Relaxed structures from a DFT study of the reaction N-H* + N-Hf(NEtMe)3* → (N)2Hf(NEtMe)2* + HNEtMe (later ligand exchange; following N-H* + Hf(NEtMe)4 → N-Hf(NEtMe)3* + HNEtMe; the grafted Hf is bonded to one NH and one NH2 of the surface) on β-Si3N4(0001) with 6.0 NH2 and 6.0 NH per nm²

They can include metastable forms and reference structures, such as a clean host or a free molecule. Learned potentials proposed many of the starting structures, and made any amorphous part.

A slab (C6H59HfN71Si45), relaxed in r2SCAN+rVV10 with the first 60 atoms held:
182
Lattice="13.1581 0 0 -6.5791 11.3953 0 0 0 27.5" pbc="T T F"
H 10.907 0.976 6
H 6.859 1.361 6
H 1.971 1.461 6
H 4.328 4.775 6
H 0.28 5.159 6
H 8.55 5.26 6
H -2.251 8.573 6
H 6.859 8.958 6
H 1.971 9.058 6
H 4.546 1.866 6.36
H -0.657 2.727 6.36
H 9.269 3.005 6.359
H -2.033 5.664 6.36
H 5.922 6.525 6.36
H 2.689 6.803 6.359
H 4.546 9.463 6.36
H -0.657 10.323 6.36
H -3.89 10.602 6.359
N 8.772 0 7.197
Si 10.487 0.212 7.197
Si 7.731 1.379 7.197
Si 1.52 2.207 7.197
N -0.203 2.392 7.197
N 4.609 2.426 7.197
N 8.752 2.779 7.197
N 2.193 3.798 7.197
Si 3.908 4.011 7.197
Si 1.152 5.177 7.197
Si 8.099 6.006 7.197
N -1.97 6.225 7.197
N 6.376 6.191 7.197
N 2.173 6.577 7.197
N -4.386 7.597 7.197
Si -2.672 7.809 7.197
Si 7.731 8.975 7.197
Si 1.52 9.804 7.197
N -0.203 9.989 7.197
N 4.609 10.023 7.197
N -4.406 10.375 7.197
N 4.386 0 8.649
N 10.985 1.02 8.649
N 1.97 1.372 8.649
N 6.783 1.406 8.649
Si 5.059 1.591 8.649
Si -1.152 2.42 8.649
Si 9.251 3.586 8.649
N -2.193 3.799 8.649
N 4.406 4.818 8.649
N 0.203 5.205 8.649
N 8.549 5.171 8.649
Si -1.52 5.389 8.649
Si 5.427 6.218 8.649
Si 2.672 7.384 8.649
N 4.386 7.597 8.649
N -2.173 8.617 8.649
N 1.97 8.969 8.649
N 6.782 9.003 8.649
Si 5.059 9.188 8.649
Si -1.152 10.017 8.649
Si -3.908 11.183 8.649
N 8.769 0 10.144
Si 10.489 0.201 10.098
Si 7.737 1.393 10.103
Si 1.506 2.209 10.103
N -0.219 2.395 10.097
N 4.618 2.414 10.093
N 8.761 2.792 10.096
N 2.192 3.799 10.128
Si 3.911 3.999 10.101
Si 1.158 5.19 10.105
Si 8.084 6.004 10.103
N -1.961 6.211 10.095
N 6.359 6.185 10.096
N 2.178 6.594 10.099
N -4.385 7.592 10.125
Si -2.666 7.795 10.1
Si 7.744 8.984 10.097
Si 1.504 9.802 10.108
N -0.221 9.987 10.096
N 4.616 10.013 10.085
N -4.399 10.39 10.094
N 10.982 1.017 11.547
N 6.8 9.001 11.544
Si 5.083 9.168 11.526
N 4.381 0.001 11.647
N 1.943 1.38 11.56
N 6.794 1.42 11.557
Si 5.069 1.588 11.556
Si -1.161 2.415 11.559
Si 9.25 3.602 11.557
N 4.4 4.802 11.557
N 0.215 5.218 11.56
N 8.529 5.172 11.559
Si -1.503 5.39 11.558
Si 5.412 6.2 11.557
Si 2.661 7.402 11.566
N 4.383 7.591 11.646
N -2.178 8.599 11.555
N 1.952 8.978 11.566
Si -1.172 10.003 11.554
Si -3.918 11.203 11.556
N -2.192 3.803 11.652
N 4.535 2.455 12.927
N 8.764 2.714 12.936
N 6.416 6.209 12.94
N -2.019 6.256 12.937
N -0.17 10.003 12.935
N 4.581 10.053 12.882
N -4.414 10.324 12.934
Si 10.514 0.235 13.009
Si 7.708 1.372 13.027
Si 1.519 2.207 13.028
N -0.182 2.383 12.958
Si 3.876 4.03 13.018
Si 1.131 5.173 13.033
Si 8.112 6.005 13.022
N 2.15 6.548 12.956
Si -2.689 7.826 13.021
Si 7.717 8.961 13.015
Si 1.516 9.776 13.048
N 2.172 3.802 13.184
N 8.764 7.595 13.184
N 2.195 11.393 13.229
H 4.113 1.82 13.605
H -2.413 5.621 13.63
H 6.071 6.881 13.624
H 4.293 9.411 13.614
H -3.666 10.288 13.625
H -0.514 10.665 13.63
H 9.485 2.711 13.653
H -0.543 3.012 13.673
H 2.876 6.538 13.669
N 6.678 1.322 14.399
N 2.098 1.381 14.432
N 4.323 4.925 14.43
N 0.132 5.097 14.442
N 8.667 5.17 14.432
N -2.249 8.725 14.43
N 6.724 8.896 14.425
H 5.98 2.048 14.464
H 1.776 0.435 14.577
N 10.78 0.799 14.603
H 8.32 4.234 14.588
H 5.306 5.11 14.569
H -0.507 5.863 14.598
H -1.267 8.909 14.576
N 2.044 9.226 14.572
H 6.104 9.664 14.643
H 11.736 1 14.877
H 1.821 8.296 14.899
H 7.135 1.135 15.289
H 2.045 1.92 15.285
H 3.886 4.598 15.281
H 0.633 4.863 15.288
H 8.627 5.716 15.281
H -2.696 8.416 15.282
H 7.202 8.579 15.257
H 4.267 7.981 15.6
Hf 2.868 10.871 15.574
H -0.139 10.06 16.392
H 9.547 2.286 16.555
C 4.356 8.282 16.646
N 4.042 9.697 16.77
N 8.332 0.599 16.894
H 5.409 8.112 16.924
H 7.873 2.669 16.992
C 8.709 1.974 17.182
H 2.426 7.452 17.168
H 3.778 6.335 17.404
C 0.197 10.156 17.427
C 3.465 7.378 17.496
H 6.361 0.867 17.566
H 1.022 9.455 17.585
C 7.215 0.184 17.721
H 5.698 10.216 17.987
C 4.599 10.288 17.974
H 4.341 11.35 18.04
H -0.625 9.862 18.081
H 9 2.102 18.235
H 3.505 7.647 18.554
H 7.483 0.277 18.786
H 4.228 9.812 18.893

A slab (C6H59HfN71Si45), relaxed in r2SCAN+rVV10 with the first 60 atoms held:
182
Lattice="13.1581 0 0 -6.5791 11.3953 0 0 0 27.5" pbc="T T F"
H 10.907 0.976 6
H 6.859 1.361 6
H 1.971 1.461 6
H 4.328 4.775 6
H 0.28 5.159 6
H 8.55 5.26 6
H -2.251 8.573 6
H 6.859 8.958 6
H 1.971 9.058 6
H 4.546 1.866 6.36
H -0.657 2.727 6.36
H 9.269 3.005 6.359
H -2.033 5.664 6.36
H 5.922 6.525 6.36
H 2.689 6.803 6.359
H 4.546 9.463 6.36
H -0.657 10.323 6.36
H -3.89 10.602 6.359
N 8.772 0 7.197
Si 10.487 0.212 7.197
Si 7.731 1.379 7.197
Si 1.52 2.207 7.197
N -0.203 2.392 7.197
N 4.609 2.426 7.197
N 8.752 2.779 7.197
N 2.193 3.798 7.197
Si 3.908 4.011 7.197
Si 1.152 5.177 7.197
Si 8.099 6.006 7.197
N -1.97 6.225 7.197
N 6.376 6.191 7.197
N 2.173 6.577 7.197
N -4.386 7.597 7.197
Si -2.672 7.809 7.197
Si 7.731 8.975 7.197
Si 1.52 9.804 7.197
N -0.203 9.989 7.197
N 4.609 10.023 7.197
N -4.406 10.375 7.197
N 4.386 0 8.649
N 10.985 1.02 8.649
N 1.97 1.372 8.649
N 6.783 1.406 8.649
Si 5.059 1.591 8.649
Si -1.152 2.42 8.649
Si 9.251 3.586 8.649
N -2.193 3.799 8.649
N 4.406 4.818 8.649
N 0.203 5.205 8.649
N 8.549 5.171 8.649
Si -1.52 5.389 8.649
Si 5.427 6.218 8.649
Si 2.672 7.384 8.649
N 4.386 7.597 8.649
N -2.173 8.617 8.649
N 1.97 8.969 8.649
N 6.782 9.003 8.649
Si 5.059 9.188 8.649
Si -1.152 10.017 8.649
Si -3.908 11.183 8.649
N 8.769 -0.001 10.143
Si 10.488 0.202 10.097
Si 7.736 1.392 10.102
Si 1.506 2.208 10.104
N -0.219 2.395 10.097
N 4.616 2.412 10.093
N 8.76 2.792 10.095
N 2.191 3.798 10.129
Si 3.911 3.998 10.101
Si 1.159 5.19 10.104
Si 8.084 6.004 10.102
N -1.96 6.212 10.094
N 6.359 6.185 10.095
N 2.18 6.593 10.098
N -4.385 7.593 10.125
Si -2.666 7.796 10.101
Si 7.744 8.984 10.097
Si 1.503 9.802 10.108
N -0.221 9.986 10.098
N 4.616 10.014 10.086
N -4.399 10.39 10.095
N 10.979 1.021 11.543
N 6.798 9 11.543
Si 5.083 9.174 11.53
N 1.941 1.378 11.562
N 6.792 1.418 11.554
Si 5.067 1.585 11.556
Si -1.162 2.417 11.559
Si 9.251 3.602 11.554
N -2.191 3.805 11.65
N 4.399 4.803 11.556
N 0.216 5.221 11.56
N 8.531 5.172 11.556
Si -1.503 5.392 11.558
Si 5.413 6.2 11.556
Si 2.665 7.401 11.564
N 4.386 7.593 11.648
N -2.178 8.598 11.556
N 1.954 8.975 11.564
Si -1.17 10 11.559
Si -3.92 11.199 11.561
N -2.198 11.393 11.653
N 4.533 2.454 12.925
N 8.764 2.714 12.93
N 6.418 6.204 12.939
N -2.017 6.256 12.938
N -0.166 9.991 12.943
N 4.586 10.066 12.887
N -4.422 10.321 12.939
Si 10.505 0.245 13.006
Si 7.705 1.375 13.025
Si 1.517 2.207 13.03
N -0.185 2.387 12.96
Si 3.875 4.028 13.016
Si 1.133 5.176 13.031
Si 8.113 6.001 13.02
N 2.158 6.546 12.955
Si -2.689 7.824 13.022
Si 7.713 8.953 13.015
Si 1.523 9.772 13.046
N 2.171 3.802 13.184
N 8.765 7.592 13.182
N 2.186 11.39 13.224
H 4.122 1.82 13.609
H 9.486 2.701 13.647
H -2.411 5.62 13.63
H 6.076 6.881 13.62
H 4.301 9.427 13.624
H -3.674 10.285 13.631
H -0.509 10.656 13.637
H -0.539 3.029 13.667
H 2.902 6.512 13.651
N 6.683 1.341 14.398
N 2.091 1.381 14.436
N 4.321 4.925 14.426
N 0.135 5.107 14.44
N 8.669 5.166 14.43
N -2.257 8.724 14.433
N 6.712 8.859 14.418
H 5.994 2.075 14.474
H 1.763 0.438 14.584
N 10.73 0.839 14.594
H 8.319 4.231 14.584
H 5.303 5.119 14.564
H -0.505 5.872 14.592
H -1.278 8.916 14.588
N 2.083 9.21 14.564
H 6.076 9.609 14.646
H 1.928 8.25 14.842
H 11.657 1.11 14.898
H 7.191 8.536 15.246
H 7.124 1.111 15.286
H 2.044 1.924 15.287
H 3.884 4.61 15.281
H 0.636 4.876 15.287
H 8.632 5.712 15.28
H -2.714 8.421 15.282
Hf 2.875 10.862 15.571
H 4.212 7.413 16.029
H 9.484 2.55 16.443
H 0.206 9.979 16.555
H 6.018 11.284 16.637
N 4.327 10.071 16.765
N 8.053 0.233 16.881
H 5.939 0.064 17.014
C 4.337 7.59 17.099
H 6.374 9.633 17.141
C 5.638 10.445 17.225
C 0.273 10.868 17.188
H 5.405 7.546 17.323
H 2.664 8.915 17.293
C 9.427 2.197 17.476
C 3.751 8.946 17.488
H 7.279 2.066 17.557
H 3.85 6.781 17.649
C 8.153 1.409 17.723
H 10.31 1.579 17.666
H 9.477 3.064 18.136
H 0.257 10.542 18.239
H 5.624 10.753 18.283
H 3.842 9.103 18.575
H 8.104 1.113 18.784

A slab (C6H59HfN71Si45), relaxed in r2SCAN+rVV10 with the first 60 atoms held:
182
Lattice="13.1581 0 0 -6.5791 11.3953 0 0 0 27.5" pbc="T T F"
H 10.907 0.976 6
H 6.859 1.361 6
H 1.971 1.461 6
H 4.328 4.775 6
H 0.28 5.159 6
H 8.55 5.26 6
H -2.251 8.573 6
H 6.859 8.958 6
H 1.971 9.058 6
H 4.546 1.866 6.36
H -0.657 2.727 6.36
H 9.269 3.005 6.359
H -2.033 5.664 6.36
H 5.922 6.525 6.36
H 2.689 6.803 6.359
H 4.546 9.463 6.36
H -0.657 10.323 6.36
H -3.89 10.602 6.359
N 8.772 0 7.197
Si 10.487 0.212 7.197
Si 7.731 1.379 7.197
Si 1.52 2.207 7.197
N -0.203 2.392 7.197
N 4.609 2.426 7.197
N 8.752 2.779 7.197
N 2.193 3.798 7.197
Si 3.908 4.011 7.197
Si 1.152 5.177 7.197
Si 8.099 6.006 7.197
N -1.97 6.225 7.197
N 6.376 6.191 7.197
N 2.173 6.577 7.197
N -4.386 7.597 7.197
Si -2.672 7.809 7.197
Si 7.731 8.975 7.197
Si 1.52 9.804 7.197
N -0.203 9.989 7.197
N 4.609 10.023 7.197
N -4.406 10.375 7.197
N 4.386 0 8.649
N 10.985 1.02 8.649
N 1.97 1.372 8.649
N 6.783 1.406 8.649
Si 5.059 1.591 8.649
Si -1.152 2.42 8.649
Si 9.251 3.586 8.649
N -2.193 3.799 8.649
N 4.406 4.818 8.649
N 0.203 5.205 8.649
N 8.549 5.171 8.649
Si -1.52 5.389 8.649
Si 5.427 6.218 8.649
Si 2.672 7.384 8.649
N 4.386 7.597 8.649
N -2.173 8.617 8.649
N 1.97 8.969 8.649
N 6.782 9.003 8.649
Si 5.059 9.188 8.649
Si -1.152 10.017 8.649
Si -3.908 11.183 8.649
N 8.768 -0.001 10.144
Si 10.488 0.202 10.096
Si 7.736 1.392 10.103
Si 1.507 2.208 10.103
N -0.218 2.396 10.096
N 4.617 2.413 10.093
N 8.76 2.792 10.095
N 2.192 3.799 10.13
Si 3.911 3.998 10.101
Si 1.159 5.191 10.105
Si 8.083 6.004 10.102
N -1.96 6.212 10.094
N 6.358 6.185 10.096
N 2.179 6.594 10.1
N -4.385 7.593 10.124
Si -2.666 7.796 10.1
Si 7.743 8.984 10.097
Si 1.504 9.802 10.11
N -0.221 9.986 10.098
N 4.615 10.013 10.086
N -4.399 10.39 10.095
N 10.979 1.022 11.539
N 6.797 9 11.543
Si 5.081 9.174 11.532
N 1.944 1.378 11.561
N 6.792 1.419 11.556
Si 5.067 1.585 11.556
Si -1.161 2.417 11.556
Si 9.252 3.603 11.554
N -2.19 3.805 11.648
N 4.399 4.802 11.556
N 0.216 5.22 11.559
N 8.53 5.172 11.555
Si -1.502 5.391 11.557
Si 5.412 6.201 11.557
Si 2.663 7.402 11.568
N -2.177 8.598 11.556
N 1.954 8.978 11.569
Si -1.169 10 11.558
Si -3.92 11.199 11.56
N 4.384 7.593 11.651
N -2.198 11.392 11.653
N 4.534 2.453 12.926
N 8.766 2.718 12.93
N 6.417 6.203 12.939
N -2.018 6.254 12.937
N -0.166 9.995 12.942
N 4.586 10.069 12.888
N -4.422 10.321 12.938
Si 10.507 0.25 13.003
Si 7.707 1.379 13.025
Si 1.518 2.206 13.028
N -0.183 2.385 12.956
Si 3.876 4.027 13.017
Si 1.131 5.172 13.032
Si 8.113 6.001 13.02
N 2.153 6.547 12.96
Si -2.69 7.823 13.02
Si 7.712 8.954 13.014
Si 1.524 9.779 13.052
N 8.768 0.001 13.223
N 2.172 3.801 13.183
N 8.763 7.592 13.18
H 4.119 1.819 13.608
H 9.487 2.703 13.647
H -2.419 5.618 13.625
H 6.076 6.881 13.621
H 4.308 9.433 13.629
H -3.674 10.286 13.63
H -0.513 10.658 13.634
H -0.538 3.027 13.662
H 2.894 6.515 13.658
N 6.689 1.347 14.405
N 2.093 1.38 14.434
N 4.322 4.923 14.426
N 0.128 5.089 14.437
N 8.673 5.17 14.43
N -2.253 8.718 14.431
N 6.712 8.861 14.417
H 5.996 2.08 14.464
H 1.765 0.437 14.584
N 10.737 0.855 14.585
H 8.335 4.231 14.589
H 5.303 5.119 14.564
H -0.52 5.848 14.589
H -1.271 8.889 14.591
N 2.076 9.229 14.578
H 6.077 9.61 14.652
H 11.667 1.131 14.878
H 1.91 8.274 14.866
H 7.189 8.529 15.244
H 7.162 1.187 15.293
H 2.048 1.924 15.285
H 3.886 4.607 15.281
H 0.626 4.857 15.286
H 8.643 5.718 15.278
H -2.717 8.424 15.279
Hf 2.886 10.878 15.575
H 4.27 7.431 15.973
H -0.55 10.484 15.971
N 4.355 10.081 16.745
H 6.02 11.334 16.655
N 8.231 0.434 16.922
H 9.849 1.788 17.03
C 4.393 7.597 17.046
C -0.316 10.334 17.026
H 0.299 9.435 17.118
H 6.411 9.679 17.117
C 5.656 10.472 17.219
H 5.462 7.562 17.27
H 2.705 8.899 17.254
H 8.276 2.51 17.371
H 6.307 1.03 17.503
C 8.881 1.598 17.505
C 3.793 8.94 17.451
C 6.976 0.154 17.587
H 3.915 6.775 17.585
H -1.253 10.162 17.559
H 5.633 10.751 18.285
H 3.879 9.085 18.541
H 9.056 1.47 18.584
H 7.15 0.019 18.668

A slab (C6H59HfN71Si45), relaxed in r2SCAN+rVV10 with the first 60 atoms held:
182
Lattice="13.1581 0 0 -6.5791 11.3953 0 0 0 27.5" pbc="T T F"
H 10.907 0.976 6
H 6.859 1.361 6
H 1.971 1.461 6
H 4.328 4.775 6
H 0.28 5.159 6
H 8.55 5.26 6
H -2.251 8.573 6
H 6.859 8.958 6
H 1.971 9.058 6
H 4.546 1.866 6.36
H -0.657 2.727 6.36
H 9.268 3.005 6.359
H -2.033 5.664 6.36
H 5.922 6.525 6.36
H 2.69 6.803 6.359
H 4.546 9.463 6.36
H -0.657 10.323 6.36
H -3.89 10.602 6.359
N 8.772 0 7.197
Si 10.487 0.212 7.197
Si 7.731 1.378 7.197
Si 1.52 2.207 7.197
N -0.203 2.392 7.197
N 4.609 2.426 7.197
N 8.752 2.779 7.197
N 2.193 3.798 7.197
Si 3.908 4.011 7.197
Si 1.152 5.177 7.197
Si 8.099 6.006 7.197
N -1.97 6.225 7.197
N 6.376 6.19 7.197
N 2.173 6.577 7.197
N -4.386 7.597 7.197
Si -2.672 7.809 7.197
Si 7.731 8.975 7.197
Si 1.52 9.804 7.197
N -0.203 9.989 7.197
N 4.609 10.023 7.197
N -4.406 10.375 7.197
N 4.386 0 8.649
N 10.985 1.02 8.649
N 1.97 1.372 8.649
N 6.782 1.406 8.649
Si 5.059 1.591 8.649
Si -1.152 2.42 8.649
Si 9.251 3.586 8.649
N -2.193 3.798 8.649
N 4.406 4.818 8.649
N 0.203 5.205 8.649
N 8.549 5.171 8.649
Si -1.52 5.39 8.649
Si 5.427 6.218 8.649
Si 2.672 7.384 8.649
N 4.386 7.597 8.649
N -2.173 8.617 8.649
N 1.97 8.969 8.649
N 6.782 9.003 8.649
Si 5.059 9.188 8.649
Si -1.152 10.017 8.649
Si -3.908 11.183 8.649
N 8.773 0.003 10.143
Si 10.495 0.201 10.103
Si 7.737 1.394 10.108
Si 1.507 2.209 10.102
N -0.219 2.389 10.094
N 4.62 2.414 10.099
N 8.759 2.795 10.096
N 2.194 3.799 10.128
Si 3.915 3.999 10.105
Si 1.16 5.188 10.103
Si 8.084 6.008 10.101
N -1.961 6.212 10.094
N 6.36 6.189 10.095
N 2.184 6.588 10.097
N 8.767 7.599 10.125
Si -2.671 7.794 10.098
Si 7.736 8.99 10.103
Si 1.509 9.808 10.098
N -0.216 9.988 10.087
N 4.617 10.009 10.096
N -4.402 10.393 10.096
N -2.184 8.603 11.546
N 1.97 8.973 11.544
Si -1.178 10.004 11.53
N 4.383 0.004 11.649
N 10.987 1.003 11.558
N 1.96 1.385 11.557
N 6.797 1.419 11.564
Si 5.079 1.592 11.566
Si -1.16 2.411 11.558
Si 9.25 3.611 11.553
N -2.189 3.802 11.648
N 4.41 4.803 11.559
N 0.223 5.223 11.56
N 8.538 5.184 11.554
Si -1.497 5.389 11.557
Si 5.42 6.203 11.559
Si 2.673 7.394 11.559
N 6.793 9.02 11.559
Si 5.073 9.181 11.558
Si -3.915 11.204 11.557
N 4.39 7.593 11.653
N -0.142 2.434 12.93
N 8.745 2.746 12.933
N 6.428 6.214 12.938
N -2.008 6.259 12.935
N -0.159 9.987 12.888
N 4.546 10.049 12.935
N -4.411 10.33 12.94
Si 10.486 0.237 13.028
Si 7.704 1.402 13.047
Si 1.551 2.223 13.019
N 4.594 2.463 12.955
Si 3.912 4.032 13.032
Si 1.15 5.177 13.028
Si 8.123 6.01 13.022
N 2.154 6.562 12.958
Si -2.677 7.828 13.017
Si 7.723 8.963 13.021
Si 1.533 9.767 13.007
N 8.761 0.004 13.228
N 2.205 3.814 13.182
N -4.384 7.603 13.183
H 9.486 2.719 13.632
H -0.486 3.109 13.613
H -2.409 5.628 13.628
H 6.076 6.874 13.63
H -3.655 10.292 13.623
H -0.583 10.541 13.627
H 4.218 1.837 13.666
H 2.881 6.556 13.671
H 4.185 9.428 13.656
N 10.951 1.148 14.402
N 2.11 1.392 14.429
N 4.342 4.939 14.44
N 0.147 5.087 14.434
N 8.684 5.184 14.433
N -2.247 8.721 14.429
N 6.723 8.899 14.431
H 11.929 1.374 14.505
H 1.787 0.445 14.572
N 6.959 1.233 14.571
H 8.35 4.245 14.595
H 5.325 5.111 14.595
H -0.505 5.843 14.585
N 1.91 9.257 14.598
H 6.09 9.67 14.592
H -1.279 8.878 14.671
H 6.262 1.895 14.884
H 1.631 8.32 14.87
H 10.501 0.931 15.286
H 2.054 1.933 15.281
H 3.891 4.617 15.286
H 0.643 4.856 15.284
H 8.663 5.735 15.279
H -2.784 8.484 15.251
H 7.213 8.649 15.279
H 4.695 0 15.608
Hf 1.356 11.06 15.555
H 9.947 2.913 16.52
C -1.648 11.086 16.63
H 4.009 9.939 16.732
N -0.285 10.586 16.678
N 9.338 0.209 16.942
H -2.352 10.273 16.871
H 5.297 1.719 17.286
H 4.86 11.392 17.256
C 3.917 10.834 17.351
H 3.631 1.173 17.539
C 10.034 2.544 17.544
C 4.679 0.865 17.574
H 8.054 1.713 17.595
H 11.074 2.252 17.708
H -0.676 8.773 17.708
C 9.081 1.373 17.78
H 0.993 9.346 17.802
C -0.052 9.677 17.786
H 9.811 3.366 18.228
H 3.834 10.515 18.402
H 4.919 0.61 18.608
H 9.118 1.077 18.841
H -0.252 10.134 18.765

A slab (C6H59HfN71Si45), relaxed in r2SCAN+rVV10 with the first 60 atoms held:
182
Lattice="13.1581 0 0 -6.5791 11.3953 0 0 0 27.5" pbc="T T F"
H 10.907 0.976 6
H 6.859 1.361 6
H 1.971 1.461 6
H 4.328 4.775 6
H 0.28 5.159 6
H 8.55 5.26 6
H -2.251 8.573 6
H 6.859 8.958 6
H 1.971 9.058 6
H 4.546 1.866 6.36
H -0.657 2.727 6.36
H 9.269 3.005 6.359
H -2.033 5.664 6.36
H 5.922 6.525 6.36
H 2.689 6.803 6.359
H 4.546 9.463 6.36
H -0.657 10.323 6.36
H -3.89 10.602 6.359
N 8.772 0 7.197
Si 10.487 0.212 7.197
Si 7.731 1.379 7.197
Si 1.52 2.207 7.197
N -0.203 2.392 7.197
N 4.609 2.426 7.197
N 8.752 2.779 7.197
N 2.193 3.798 7.197
Si 3.908 4.011 7.197
Si 1.152 5.177 7.197
Si 8.099 6.006 7.197
N -1.97 6.225 7.197
N 6.376 6.191 7.197
N 2.173 6.577 7.197
N -4.386 7.597 7.197
Si -2.672 7.809 7.197
Si 7.731 8.975 7.197
Si 1.52 9.804 7.197
N -0.203 9.989 7.197
N 4.609 10.023 7.197
N -4.406 10.375 7.197
N 4.386 0 8.649
N 10.985 1.02 8.649
N 1.97 1.372 8.649
N 6.783 1.406 8.649
Si 5.059 1.591 8.649
Si -1.152 2.42 8.649
Si 9.251 3.586 8.649
N -2.193 3.799 8.649
N 4.406 4.818 8.649
N 0.203 5.205 8.649
N 8.549 5.171 8.649
Si -1.52 5.389 8.649
Si 5.427 6.218 8.649
Si 2.672 7.384 8.649
N 4.386 7.597 8.649
N -2.173 8.617 8.649
N 1.97 8.969 8.649
N 6.782 9.003 8.649
Si 5.059 9.188 8.649
Si -1.152 10.017 8.649
Si -3.908 11.183 8.649
N 8.769 -0.001 10.143
Si 10.488 0.202 10.097
Si 7.737 1.391 10.101
Si 1.506 2.208 10.104
N -0.219 2.395 10.097
N 4.617 2.413 10.093
N 8.761 2.791 10.094
N 2.191 3.798 10.129
Si 3.911 3.998 10.101
Si 1.159 5.189 10.104
Si 8.084 6.004 10.102
N -1.96 6.212 10.094
N 6.358 6.186 10.096
N 2.18 6.593 10.099
N -4.385 7.593 10.124
Si -2.666 7.796 10.101
Si 7.743 8.984 10.097
Si 1.504 9.802 10.108
N -0.221 9.986 10.097
N 4.616 10.014 10.087
N -4.399 10.39 10.095
N 10.977 1.023 11.543
N 6.798 9.001 11.543
Si 5.082 9.177 11.533
N 1.943 1.377 11.561
N 6.793 1.416 11.552
Si 5.069 1.585 11.556
Si -1.161 2.417 11.558
Si 9.251 3.602 11.555
N 4.398 4.804 11.555
N 0.215 5.219 11.56
N 8.532 5.172 11.555
Si -1.503 5.392 11.558
Si 5.413 6.202 11.557
Si 2.664 7.4 11.565
N -2.178 8.599 11.556
N 1.954 8.974 11.564
Si -1.17 10 11.557
Si -3.919 11.199 11.56
N -2.191 3.805 11.651
N 4.386 7.595 11.651
N -2.198 11.393 11.653
N 4.537 2.456 12.924
N 8.759 2.713 12.929
N 6.419 6.204 12.939
N -2.015 6.257 12.94
N -0.167 9.99 12.941
N 4.589 10.073 12.892
N -4.421 10.321 12.939
Si 10.503 0.252 13.007
Si 7.704 1.372 13.023
Si 1.519 2.205 13.029
N -0.183 2.383 12.959
Si 3.876 4.028 13.015
Si 1.132 5.172 13.032
Si 8.114 6.001 13.02
N 2.156 6.544 12.956
Si -2.687 7.826 13.022
Si 7.714 8.954 13.014
Si 1.522 9.77 13.047
N 2.172 3.801 13.183
N 8.767 7.592 13.181
N 2.186 11.387 13.223
H 4.131 1.822 13.611
H -2.414 5.621 13.628
H 6.078 6.881 13.62
H 4.307 9.43 13.628
H -3.673 10.286 13.63
H -0.51 10.655 13.633
H 9.473 2.709 13.654
H -0.537 3.024 13.667
H 2.9 6.509 13.652
N 6.682 1.333 14.392
N 2.096 1.38 14.435
N 4.321 4.925 14.424
N 0.133 5.094 14.44
N 8.672 5.168 14.43
N -2.257 8.727 14.434
N 6.714 8.857 14.417
H 6.004 2.073 14.496
H 1.768 0.436 14.584
N 10.723 0.852 14.597
H 8.322 4.234 14.593
H 5.302 5.121 14.565
H -0.513 5.856 14.587
H -1.278 8.914 14.597
N 2.075 9.204 14.566
H 6.081 9.608 14.651
H 1.912 8.244 14.84
H 11.652 1.127 14.894
H 7.192 8.526 15.242
H 7.089 1.033 15.276
H 2.046 1.923 15.286
H 3.88 4.616 15.279
H 0.64 4.879 15.288
H 8.646 5.719 15.276
H -2.723 8.432 15.28
Hf 2.89 10.847 15.566
H 4.243 7.394 15.967
H -1.24 11.353 16.328
H 6.025 11.267 16.653
N 4.34 10.04 16.754
N 8.098 0.247 16.877
H 9.189 2.03 17.045
C 4.37 7.552 17.04
H 6.391 9.607 17.119
H 0.536 9.828 17.137
C 5.65 10.413 17.222
H 5.438 7.509 17.262
H 2.689 8.857 17.26
H 7.472 2.224 17.379
C -0.934 11.365 17.377
C 8.323 1.538 17.499
C 3.775 8.896 17.456
C 0.495 10.847 17.54
H 3.887 6.73 17.575
H 5.545 0.991 17.75
H -1.628 10.74 17.943
H 5.635 10.696 18.286
H 3.867 9.033 18.546
H 8.519 1.441 18.578
H 0.728 10.769 18.616
